Relaxed structures from a DFT study of Ge on Si's site at the Lomer edge dislocation in Si (Fd-3m)

They can include metastable forms and reference structures, such as a clean host or a free molecule. Learned potentials proposed many of the starting structures, and made any amorphous part.

The defect in the dipole's cell (GeSi559, charge +2), relaxed in r2SCAN:
560
Lattice="19.118 -19.3038 -1.9265 19.1181 19.3038 1.9234 0 0 15.3992" pbc="T T T"
Si 19.202 -17.252 -0.001
Si 21.215 -15.867 -0.002
Si 17.391 -15.844 -0.001
Si 15.897 -11.682 -0.003
Si 19.63 -11.741 -0.003
Si 23.47 -11.733 -0.003
Si 12.128 -11.559 -0.002
Si 25.449 -10.369 -0.002
Si 10.197 -10.291 0
Si 14.054 -10.293 -0.001
Si 17.785 -10.319 -0.003
Si 21.552 -10.345 -0.003
Si 8.27 -6.47 0
Si 12.111 -6.471 -0.001
Si 15.822 -6.307 -0.003
Si 19.529 -6.191 -0.003
Si 23.397 -6.166 -0.003
Si 27.35 -6.042 0.002
Si 31.279 -6.043 0.002
Si 10.193 -5.234 0
Si 6.488 -5.019 0.001
Si 13.897 -5.018 -0.001
Si 17.58 -4.81 -0.003
Si 21.397 -4.804 -0.003
Si 25.29 -4.74 -0.002
Si 33.338 -4.742 -0.001
Si 29.314 -4.594 0.026
Si 9 -1.24 0
Si 11.38 -1.24 0
Si 5.412 -0.762 0
Si 14.969 -0.761 -0.002
Si 1.544 -0.709 0
Si 18.842 -0.708 -0.002
Si 22.72 -0.668 -0.002
Si 35.909 -0.669 -0.002
Si 26.656 -0.54 0.003
Si 31.977 -0.54 0.003
Si 18.848 -18.594 1.923
Si 17.583 -14.489 1.923
Si 21.397 -14.497 1.922
Si 19.532 -13.108 1.923
Si 23.396 -13.135 1.922
Si 15.828 -12.995 1.922
Si 10.192 -9.012 1.924
Si 14.05 -9.01 1.923
Si 17.783 -8.982 1.922
Si 21.551 -8.954 1.922
Si 25.448 -8.937 1.924
Si 29.313 -8.929 1.923
Si 8.262 -7.744 1.925
Si 12.128 -7.744 1.924
Si 15.896 -7.619 1.923
Si 19.629 -7.559 1.922
Si 23.47 -7.569 1.923
Si 27.374 -7.488 1.925
Si 10.19 -3.99 1.925
Si 6.583 -3.718 1.926
Si 13.797 -3.718 1.923
Si 17.38 -3.454 1.922
Si 21.212 -3.433 1.922
Si 25.164 -3.343 1.922
Si 33.466 -3.345 1.923
Si 29.316 -3.115 1.929
Si 8.504 -2.473 1.925
Si 11.878 -2.472 1.925
Si 4.985 -2.094 1.925
Si 15.397 -2.091 1.924
Si 19.199 -2.049 1.924
Si 23.06 -2.02 1.922
Si 35.569 -2.021 1.922
Si 27.061 -1.897 1.922
Si 31.571 -1.897 1.922
Si 7.939 1.898 1.925
Si 12.444 1.898 1.924
Si 3.941 2.022 1.925
Si 16.446 2.021 1.924
Si 20.307 2.05 1.923
Si 24.106 2.096 1.926
Si 34.527 2.098 1.924
Si 27.63 2.474 1.921
Si 31.004 2.474 1.922
Si 10.191 3.114 1.924
Si 6.044 3.345 1.924
Si 14.342 3.344 1.925
Si 18.293 3.434 1.925
Si 22.124 3.458 1.926
Si 25.71 3.719 1.924
Si 32.925 3.719 1.921
Si 29.318 3.991 1.922
Si 8.258 7.484 1.924
Si 12.131 7.483 1.924
Si 16.037 7.569 1.924
Si 19.878 7.56 1.925
Si 23.611 7.62 1.924
Si 27.38 7.745 1.922
Si 10.194 8.927 1.924
Si 14.057 8.933 1.924
Si 17.955 8.955 1.925
Si 21.724 8.983 1.925
Si 25.458 9.011 1.924
Si 23.68 12.996 1.924
Si 16.112 13.134 1.925
Si 19.977 13.109 1.925
Si 18.111 14.497 1.924
Si 21.926 14.491 1.924
Si 19.201 -17.252 3.848
Si 21.215 -15.867 3.847
Si 17.389 -15.846 3.847
Si 15.896 -11.683 3.847
Si 19.63 -11.74 3.847
Si 23.469 -11.734 3.848
Si 12.128 -11.559 3.848
Si 25.448 -10.37 3.849
Si 10.198 -10.291 3.849
Si 14.054 -10.293 3.848
Si 17.785 -10.319 3.847
Si 21.552 -10.345 3.847
Si 8.27 -6.47 3.85
Si 12.111 -6.471 3.849
Si 15.822 -6.306 3.847
Si 19.529 -6.191 3.846
Si 23.397 -6.166 3.847
Si 27.352 -6.037 3.848
Si 31.276 -6.038 3.848
Si 10.192 -5.234 3.85
Si 13.897 -5.017 3.849
Si 17.58 -4.81 3.847
Si 21.397 -4.804 3.847
Si 25.29 -4.741 3.847
Si 33.338 -4.742 3.848
Si 9 -1.24 3.849
Si 11.381 -1.24 3.85
Si 14.969 -0.761 3.848
Si 1.543 -0.709 3.85
Si 18.843 -0.708 3.848
Si 22.723 -0.669 3.847
Si 35.906 -0.669 3.847
Si 26.668 -0.548 3.847
Si 31.965 -0.549 3.847
Si 7.543 0.549 3.849
Si 12.839 0.549 3.849
Si 3.602 0.67 3.85
Si 16.784 0.67 3.85
Si 20.664 0.709 3.849
Si 24.537 0.763 3.848
Si 34.097 0.764 3.846
Si 28.127 1.241 3.846
Si 30.508 1.24 3.847
Si 10.193 4.574 3.849
Si 6.17 4.742 3.849
Si 14.216 4.741 3.85
Si 18.11 4.805 3.85
Si 25.611 5.019 3.848
Si 33.02 5.019 3.846
Si 29.315 5.235 3.847
Si 8.231 6.037 3.849
Si 12.155 6.036 3.849
Si 16.11 6.166 3.85
Si 23.685 6.307 3.849
Si 27.396 6.472 3.848
Si 31.237 6.471 3.847
Si 17.956 10.346 3.85
Si 21.723 10.32 3.85
Si 25.454 10.294 3.848
Si 16.038 11.732 3.849
Si 19.878 11.741 3.85
Si 23.611 11.683 3.849
Si 22.12 15.846 3.849
Si 18.294 15.868 3.849
Si 20.307 17.253 3.848
Si 6.488 -5.019 3.851
Si 29.314 -4.574 3.851
Si 5.412 -0.763 3.85
Si 21.926 4.812 3.85
Si 19.977 6.193 3.85
Si 14.06 10.365 3.851
Si 12.134 11.815 3.852
Si 18.848 -18.594 5.773
Si 17.583 -14.489 5.771
Si 21.397 -14.498 5.772
Si 19.532 -13.108 5.772
Si 23.395 -13.136 5.772
Si 15.828 -12.996 5.772
Si 10.192 -9.012 5.774
Si 14.05 -9.009 5.773
Si 17.784 -8.982 5.771
Si 21.552 -8.954 5.772
Si 25.449 -8.935 5.772
Si 29.313 -8.928 5.772
Si 8.262 -7.744 5.775
Si 12.128 -7.744 5.774
Si 15.896 -7.619 5.773
Si 19.629 -7.559 5.772
Si 23.47 -7.569 5.772
Si 27.376 -7.484 5.772
Si 10.19 -3.99 5.775
Si 6.583 -3.718 5.776
Si 13.797 -3.718 5.773
Si 17.38 -3.454 5.771
Si 21.213 -3.433 5.771
Si 25.165 -3.343 5.771
Si 33.464 -3.345 5.772
Si 29.316 -3.114 5.772
Si 8.504 -2.473 5.774
Si 11.878 -2.472 5.775
Si 4.985 -2.094 5.775
Si 15.398 -2.091 5.774
Si 19.199 -2.049 5.773
Si 23.061 -2.02 5.772
Si 35.568 -2.022 5.772
Si 27.063 -1.897 5.772
Si 31.569 -1.897 5.772
Si 7.939 1.898 5.774
Si 12.444 1.898 5.774
Si 3.94 2.022 5.774
Si 16.446 2.021 5.774
Si 20.308 2.05 5.773
Si 24.11 2.092 5.773
Si 34.523 2.095 5.771
Si 27.63 2.473 5.771
Si 31.004 2.473 5.772
Si 10.191 3.114 5.774
Si 6.043 3.345 5.774
Si 14.342 3.343 5.775
Si 18.294 3.434 5.775
Si 22.127 3.456 5.775
Si 25.711 3.719 5.773
Si 32.925 3.719 5.771
Si 29.317 3.99 5.772
Si 8.258 7.484 5.774
Si 12.131 7.483 5.774
Si 16.038 7.568 5.775
Si 19.878 7.561 5.775
Si 23.612 7.62 5.774
Si 27.38 7.745 5.772
Si 10.194 8.926 5.774
Si 14.058 8.932 5.775
Si 17.955 8.955 5.775
Si 21.724 8.983 5.775
Si 25.458 9.011 5.774
Si 23.68 12.996 5.774
Si 16.112 13.135 5.774
Si 19.976 13.109 5.774
Si 18.111 14.497 5.774
Si 21.926 14.491 5.774
Si 19.202 -17.252 7.698
Si 21.215 -15.867 7.697
Si 17.391 -15.844 7.696
Si 15.897 -11.683 7.697
Si 19.63 -11.741 7.697
Si 23.469 -11.734 7.696
Si 12.128 -11.559 7.698
Si 25.448 -10.37 7.696
Si 10.197 -10.291 7.699
Si 14.054 -10.293 7.698
Si 17.785 -10.319 7.696
Si 21.551 -10.346 7.697
Si 8.27 -6.47 7.7
Si 12.111 -6.47 7.699
Si 15.822 -6.306 7.697
Si 19.529 -6.191 7.696
Si 23.397 -6.166 7.697
Si 27.352 -6.037 7.697
Si 31.276 -6.038 7.697
Si 10.192 -5.234 7.7
Si 6.488 -5.019 7.7
Si 13.897 -5.017 7.698
Si 17.58 -4.81 7.697
Si 21.397 -4.804 7.697
Si 25.29 -4.741 7.696
Si 33.338 -4.742 7.697
Si 29.314 -4.574 7.693
Si 9 -1.24 7.699
Si 11.38 -1.24 7.7
Si 5.412 -0.763 7.7
Si 14.969 -0.761 7.698
Si 1.543 -0.709 7.7
Si 18.843 -0.708 7.697
Si 22.723 -0.669 7.696
Si 35.906 -0.669 7.696
Si 26.668 -0.549 7.697
Si 31.965 -0.549 7.697
Si 7.543 0.549 7.699
Si 12.839 0.549 7.699
Si 3.602 0.67 7.699
Si 16.784 0.67 7.699
Si 20.664 0.709 7.699
Si 24.537 0.762 7.698
Si 34.097 0.764 7.696
Si 28.127 1.241 7.697
Si 30.507 1.24 7.697
Si 10.193 4.573 7.699
Si 6.17 4.742 7.699
Si 14.217 4.74 7.699
Si 18.11 4.804 7.699
Si 21.926 4.812 7.698
Si 25.611 5.018 7.698
Si 33.019 5.019 7.695
Si 29.315 5.235 7.696
Si 8.231 6.037 7.699
Si 12.155 6.036 7.699
Si 16.111 6.165 7.699
Si 19.977 6.193 7.699
Si 23.686 6.307 7.699
Si 27.396 6.472 7.697
Si 31.237 6.471 7.696
Si 17.956 10.346 7.699
Si 21.723 10.32 7.699
Si 25.454 10.294 7.698
Si 14.059 10.368 7.699
Si 16.038 11.733 7.699
Si 19.878 11.742 7.699
Si 23.611 11.683 7.699
Si 12.132 11.819 7.699
Si 22.119 15.846 7.699
Si 18.293 15.868 7.699
Si 20.307 17.253 7.698
Si 18.849 -18.594 9.623
Si 17.583 -14.489 9.622
Si 21.397 -14.497 9.622
Si 19.532 -13.108 9.622
Si 23.396 -13.135 9.622
Si 15.828 -12.995 9.622
Si 10.192 -9.012 9.623
Si 14.05 -9.01 9.622
Si 17.783 -8.982 9.621
Si 21.551 -8.955 9.621
Si 25.448 -8.937 9.62
Si 29.313 -8.929 9.621
Si 8.262 -7.744 9.625
Si 12.128 -7.744 9.624
Si 15.896 -7.619 9.622
Si 19.629 -7.559 9.621
Si 23.47 -7.569 9.621
Si 27.374 -7.488 9.619
Si 10.19 -3.99 9.624
Si 6.583 -3.718 9.625
Si 13.797 -3.718 9.623
Si 17.38 -3.454 9.621
Si 21.212 -3.433 9.621
Si 25.164 -3.343 9.621
Si 33.466 -3.345 9.622
Si 29.316 -3.115 9.615
Si 8.504 -2.473 9.624
Si 11.878 -2.472 9.625
Si 4.985 -2.094 9.625
Si 15.398 -2.091 9.623
Si 19.199 -2.049 9.623
Si 23.06 -2.02 9.622
Si 35.569 -2.021 9.621
Si 27.061 -1.897 9.622
Si 31.571 -1.897 9.622
Si 7.939 1.898 9.624
Si 12.444 1.898 9.624
Si 3.941 2.022 9.624
Si 16.446 2.021 9.624
Si 20.307 2.05 9.622
Si 24.106 2.096 9.62
Si 34.527 2.098 9.618
Si 27.63 2.474 9.621
Si 31.004 2.474 9.622
Si 10.191 3.114 9.624
Si 6.044 3.345 9.624
Si 14.342 3.343 9.625
Si 18.294 3.434 9.625
Si 22.125 3.458 9.624
Si 25.71 3.719 9.623
Si 32.925 3.719 9.62
Si 29.318 3.991 9.621
Si 8.258 7.484 9.623
Si 12.131 7.483 9.623
Si 16.038 7.568 9.623
Si 19.878 7.56 9.624
Si 23.612 7.62 9.623
Si 27.38 7.745 9.622
Si 10.194 8.926 9.623
Si 14.058 8.932 9.623
Si 17.956 8.955 9.624
Si 21.724 8.983 9.625
Si 25.458 9.01 9.623
Si 23.68 12.996 9.624
Si 16.112 13.135 9.624
Si 19.976 13.109 9.624
Si 18.111 14.497 9.624
Si 21.926 14.491 9.624
Si 19.202 -17.252 11.548
Si 21.215 -15.867 11.547
Si 17.39 -15.844 11.547
Si 15.897 -11.683 11.547
Si 19.63 -11.741 11.547
Si 23.47 -11.733 11.547
Si 12.128 -11.559 11.547
Si 25.449 -10.369 11.547
Si 10.197 -10.291 11.549
Si 14.054 -10.293 11.548
Si 17.785 -10.319 11.546
Si 21.552 -10.345 11.547
Si 8.27 -6.47 11.549
Si 12.111 -6.471 11.548
Si 15.822 -6.307 11.546
Si 19.529 -6.191 11.546
Si 23.397 -6.167 11.546
Si 27.349 -6.042 11.542
Si 31.279 -6.043 11.542
Si 10.192 -5.234 11.549
Si 13.897 -5.018 11.548
Si 17.579 -4.81 11.547
Si 21.397 -4.804 11.546
Si 25.29 -4.741 11.545
Si 33.338 -4.742 11.546
Si 29.314 -4.594 11.518
Si 9 -1.24 11.549
Si 11.381 -1.241 11.55
Si 5.412 -0.762 11.55
Si 14.969 -0.761 11.548
Si 1.544 -0.709 11.549
Si 18.842 -0.708 11.547
Si 22.72 -0.668 11.546
Si 35.909 -0.669 11.546
Si 26.657 -0.54 11.541
Si 31.977 -0.54 11.54
Si 7.544 0.55 11.549
Si 12.838 0.549 11.549
Si 3.603 0.67 11.549
Si 16.783 0.67 11.549
Si 20.662 0.709 11.548
Si 24.531 0.768 11.545
Si 34.104 0.769 11.543
Si 28.126 1.241 11.546
Si 30.508 1.241 11.547
Si 10.193 4.574 11.549
Si 6.17 4.742 11.549
Si 14.216 4.741 11.549
Si 18.11 4.804 11.549
Si 21.926 4.812 11.548
Si 25.61 5.019 11.547
Si 33.02 5.019 11.545
Si 29.315 5.235 11.546
Si 8.231 6.037 11.549
Si 12.155 6.036 11.549
Si 16.11 6.166 11.549
Si 19.977 6.193 11.55
Si 23.685 6.307 11.549
Si 27.396 6.472 11.547
Si 31.237 6.471 11.546
Si 17.956 10.346 11.549
Si 21.723 10.32 11.549
Si 25.454 10.294 11.548
Si 14.06 10.365 11.547
Si 16.038 11.732 11.548
Si 19.878 11.741 11.549
Si 23.611 11.683 11.549
Si 12.134 11.815 11.545
Si 22.12 15.846 11.549
Si 18.294 15.868 11.549
Si 20.307 17.253 11.548
Si 6.488 -5.019 11.55
Si 18.849 -18.594 13.473
Si 17.583 -14.489 13.472
Si 21.397 -14.497 13.472
Si 19.532 -13.108 13.472
Si 23.396 -13.135 13.472
Si 15.828 -12.995 13.472
Si 10.192 -9.012 13.473
Si 14.05 -9.01 13.472
Si 17.784 -8.982 13.471
Si 21.552 -8.954 13.471
Si 25.45 -8.934 13.472
Si 29.313 -8.928 13.472
Si 8.262 -7.744 13.475
Si 12.128 -7.744 13.474
Si 15.896 -7.619 13.472
Si 19.629 -7.559 13.471
Si 23.47 -7.568 13.472
Si 27.377 -7.484 13.472
Si 10.191 -3.99 13.474
Si 6.584 -3.718 13.475
Si 13.797 -3.718 13.473
Si 17.378 -3.454 13.471
Si 21.208 -3.434 13.471
Si 25.152 -3.344 13.471
Si 33.477 -3.346 13.472
Ge 29.317 -3.1 13.472
Si 8.504 -2.473 13.474
Si 11.878 -2.472 13.475
Si 4.986 -2.094 13.475
Si 15.396 -2.091 13.473
Si 19.196 -2.048 13.473
Si 23.053 -2.02 13.472
Si 35.576 -2.021 13.471
Si 27.022 -1.875 13.472
Si 31.61 -1.875 13.472
Si 7.939 1.898 13.474
Si 12.444 1.898 13.474
Si 3.94 2.022 13.474
Si 16.446 2.021 13.474
Si 20.307 2.05 13.473
Si 24.107 2.095 13.472
Si 34.525 2.097 13.471
Si 27.63 2.473 13.471
Si 31.004 2.474 13.471
Si 10.191 3.114 13.474
Si 6.044 3.345 13.474
Si 14.342 3.344 13.474
Si 18.294 3.434 13.475
Si 22.125 3.457 13.475
Si 25.71 3.719 13.473
Si 32.925 3.719 13.47
Si 29.317 3.991 13.471
Si 8.258 7.484 13.474
Si 12.131 7.483 13.474
Si 16.037 7.569 13.474
Si 19.878 7.56 13.474
Si 23.611 7.62 13.473
Si 27.38 7.745 13.472
Si 10.194 8.927 13.473
Si 14.057 8.933 13.474
Si 17.955 8.955 13.474
Si 21.724 8.983 13.475
Si 25.458 9.011 13.473
Si 23.68 12.996 13.474
Si 16.112 13.134 13.473
Si 19.977 13.109 13.474
Si 18.111 14.497 13.474
Si 21.926 14.491 13.474
Si 7.544 0.55 15.399
Si 12.838 0.549 15.399
Si 3.603 0.67 15.399
Si 16.783 0.67 15.399
Si 20.662 0.709 15.399
Si 24.531 0.768 15.401
Si 34.104 0.769 15.399
Si 28.126 1.241 15.396
Si 30.508 1.24 15.396
Si 10.193 4.574 15.399
Si 6.17 4.742 15.398
Si 14.216 4.741 15.399
Si 18.11 4.804 15.399
Si 21.926 4.812 15.399
Si 25.61 5.019 15.398
Si 33.02 5.019 15.395
Si 29.315 5.235 15.396
Si 8.231 6.037 15.399
Si 12.155 6.036 15.399
Si 16.11 6.166 15.399
Si 19.977 6.193 15.399
Si 23.685 6.307 15.399
Si 27.396 6.472 15.397
Si 31.237 6.471 15.396
Si 17.956 10.346 15.399
Si 21.723 10.32 15.399
Si 25.454 10.294 15.398
Si 14.058 10.368 15.399
Si 16.037 11.733 15.399
Si 19.878 11.742 15.399
Si 23.611 11.683 15.399
Si 12.131 11.819 15.398
Si 22.122 15.846 15.399
Si 18.299 15.867 15.399
Si 20.31 17.253 15.398
